Relaxed crystal structures

LaHg2 (P6/mmm), relaxed in PBE:
{"group": "P6/mmm", "cell": {"a": 5.088, "c": 3.611}, "sites": [["La", "1a", 0, 0, 0], ["Hg", "2d", "1/3", "2/3", 0.5]]}

SrAu2 (P6/mmm), relaxed in PBE:
{"group": "P6/mmm", "cell": {"a": 4.794, "c": 3.949}, "sites": [["Sr", "1a", 0, 0, 0], ["Au", "2d", "1/3", "2/3", 0.5]]}

SrGa2 (P6/mmm), relaxed in PBE:
{"group": "P6/mmm", "cell": {"a": 4.366, "c": 4.785}, "sites": [["Sr", "1a", 0, 0, 0], ["Ga", "2d", "1/3", "2/3", 0.5]]}
